Relaxed structures: Fm-3m Na2S(110) on I41/a SrAu2O4(112)

2 cells of Na2S(110) on 1 of SrAu2O4(112), with [001] along [11-1]; the film is strained by +3.7% and −4.6% in the plane and +0.6% along its normal. The learned potential PET-MAD placed the film on the substrate, for up to three pairs of terminations. DFT then relaxed up to 6 Å on each side of the interface, with the rest of the substrate held and the rest of the film rigid, and the same atoms of each slab alone.

The interface (24 Au, 32 Na, 48 O, 16 S and 12 Sr atoms), relaxed in r2SCAN+rVV10:
132
Lattice="6.7145 0 0 0 8.7336 0 0 0 50.4" pbc="T T F"
O 3.777 4.119 6.696
Au 2.612 5.666 7.005
O 4.522 0.526 7.318
O 6.043 6.73 7.543
Sr 2.648 2.082 8.119
Sr 5.796 4.288 8.183
Au 1.005 7.515 8.23
Au 4.366 7.584 8.239
O 1.689 4.522 8.322
O 0.126 1.968 8.48
O 2.679 8.35 8.989
O 4.193 5.892 9.424
O 4.532 2.78 9.806
Au 5.749 1.173 9.9
Au 2.314 5.421 10.011
O 0.119 8.263 10.02
O 0.448 4.975 10.559
O 2.073 2.492 10.832
O 4.679 0.346 11.445
Sr 2.096 0.029 11.518
Sr 5.44 6.606 11.526
Au 0.389 3.276 11.597
Au 3.75 3.277 11.576
O 2.838 6.275 11.731
O 5.427 4.071 12.351
O 0.318 1.599 12.693
O 0.702 7.134 13.142
Au 5.168 1.092 13.242
Au 1.81 5.459 13.242
O 2.918 3.783 13.341
O 3.303 0.584 13.79
O 4.908 6.846 14.132
O 0.793 4.662 14.781
Sr 1.552 2.183 14.9
Sr 4.909 4.367 14.9
Au 3.23 7.642 14.9
Au 6.588 7.642 14.9
O 5.667 1.888 15.02
O 1.553 8.438 15.668
O 3.158 5.966 16.01
O 3.542 2.767 16.459
Au 4.65 1.092 16.559
Au 1.293 5.459 16.559
O 5.758 8.15 16.658
O 6.143 4.951 17.107
O 1.033 2.479 17.45
O 3.633 0.295 18.098
Sr 1.034 0 18.217
Au 2.713 3.275 18.217
Au 6.07 3.275 18.217
Sr 4.392 6.55 18.217
O 1.793 6.255 18.337
O 4.393 4.071 18.985
O 5.998 1.599 19.327
O 6.382 7.134 19.776
Au 4.133 1.092 19.876
Au 0.776 5.459 19.876
O 1.884 3.783 19.975
O 2.268 0.584 20.424
O 3.873 6.846 20.767
O 6.432 4.611 21.36
Sr 3.914 4.32 21.483
Au 2.186 7.64 21.487
Au 5.542 7.646 21.525
Sr 0.559 2.217 21.561
O 4.645 1.88 21.663
O 0.513 8.454 22.244
O 2.078 5.889 22.459
Au 0.258 5.412 23.142
Au 3.637 1.151 23.242
O 2.598 2.87 23.232
O 4.692 8.154 23.295
O 5.177 4.862 23.84
O 0.199 2.47 24.208
Sr 3.22 6.343 24.509
Sr 0.139 8.645 24.739
O 2.596 0.477 24.81
O 0.785 6.281 24.817
Au 5.219 3.183 24.951
Au 1.84 3.206 25.129
O 3.579 4.001 25.821
O 5.274 1.478 26.048
Au 3.848 8.709 26.349
Na 6.597 5.893 26.777
S 1.963 7.751 27.336
O 5.302 7.763 27.328
S 1.132 3.484 27.412
Na 3.752 2.447 27.56
Na 3.379 5.517 27.669
Na 6.585 1.013 27.796
Na 5.905 7.669 29.611
Na 6.219 3.533 29.917
Na 2.882 7.89 29.919
S 4.571 1.368 29.993
Na 2.757 3.416 30.123
S 4.435 5.51 30.096
Na 2.823 1.273 32.262
Na 6.125 1.272 32.261
S 1.118 3.456 32.262
Na 2.823 5.64 32.262
Na 6.125 5.639 32.261
S 1.118 7.823 32.262
S 4.475 1.273 34.564
Na 2.768 3.456 34.564
Na 6.18 3.457 34.564
S 4.475 5.639 34.564
Na 2.768 7.823 34.564
Na 6.18 7.823 34.564
Na 2.823 1.273 36.867
Na 6.125 1.272 36.866
S 1.118 3.456 36.867
Na 2.823 5.64 36.867
Na 6.125 5.639 36.866
S 1.118 7.823 36.867
S 4.475 1.273 39.169
Na 2.768 3.456 39.169
Na 6.18 3.457 39.169
S 4.475 5.639 39.169
Na 2.768 7.823 39.169
Na 6.18 7.823 39.169
Na 2.828 1.271 41.438
Na 6.114 1.271 41.441
Na 2.828 5.638 41.438
Na 6.114 5.637 41.441
S 1.116 3.456 41.54
S 1.116 7.823 41.54
S 4.472 1.273 43.653
Na 2.925 3.456 43.725
Na 6.013 3.455 43.726
S 4.472 5.64 43.653
Na 2.925 7.823 43.725
Na 6.013 7.822 43.726

The strained slab of Fm-3m Na2S(110) alone (32 Na and 16 S atoms), relaxed in r2SCAN+rVV10:
48
Lattice="6.7145 0 0 0 8.7336 0 0 0 30.24" pbc="T T F"
Na 2.667 1.264 7.109
Na 6.293 1.266 7.111
Na 2.667 5.631 7.109
Na 6.293 5.632 7.111
S 1.125 3.448 7.183
S 1.125 7.815 7.183
S 4.484 1.265 9.298
S 4.484 5.632 9.298
Na 2.769 3.447 9.395
Na 6.196 3.448 9.397
Na 2.769 7.814 9.395
Na 6.196 7.814 9.397
Na 2.834 1.266 11.667
Na 6.136 1.265 11.666
S 1.129 3.449 11.666
Na 2.834 5.632 11.667
Na 6.136 5.632 11.666
S 1.129 7.815 11.666
S 4.486 1.265 13.969
Na 2.779 3.448 13.969
Na 6.191 3.449 13.969
S 4.486 5.632 13.969
Na 2.779 7.815 13.969
Na 6.191 7.816 13.969
Na 2.834 1.266 16.272
Na 6.136 1.265 16.271
S 1.129 3.449 16.271
Na 2.834 5.632 16.272
Na 6.136 5.632 16.271
S 1.129 7.815 16.271
S 4.486 1.265 18.574
Na 2.779 3.448 18.574
Na 6.191 3.449 18.574
S 4.486 5.632 18.574
Na 2.779 7.815 18.574
Na 6.191 7.816 18.574
Na 2.839 1.264 20.843
Na 6.125 1.263 20.846
Na 2.839 5.631 20.843
Na 6.125 5.63 20.846
S 1.127 3.448 20.945
S 1.127 7.815 20.945
S 4.483 1.265 23.058
Na 2.936 3.449 23.13
Na 6.024 3.447 23.131
S 4.483 5.632 23.058
Na 2.936 7.815 23.13
Na 6.024 7.814 23.131
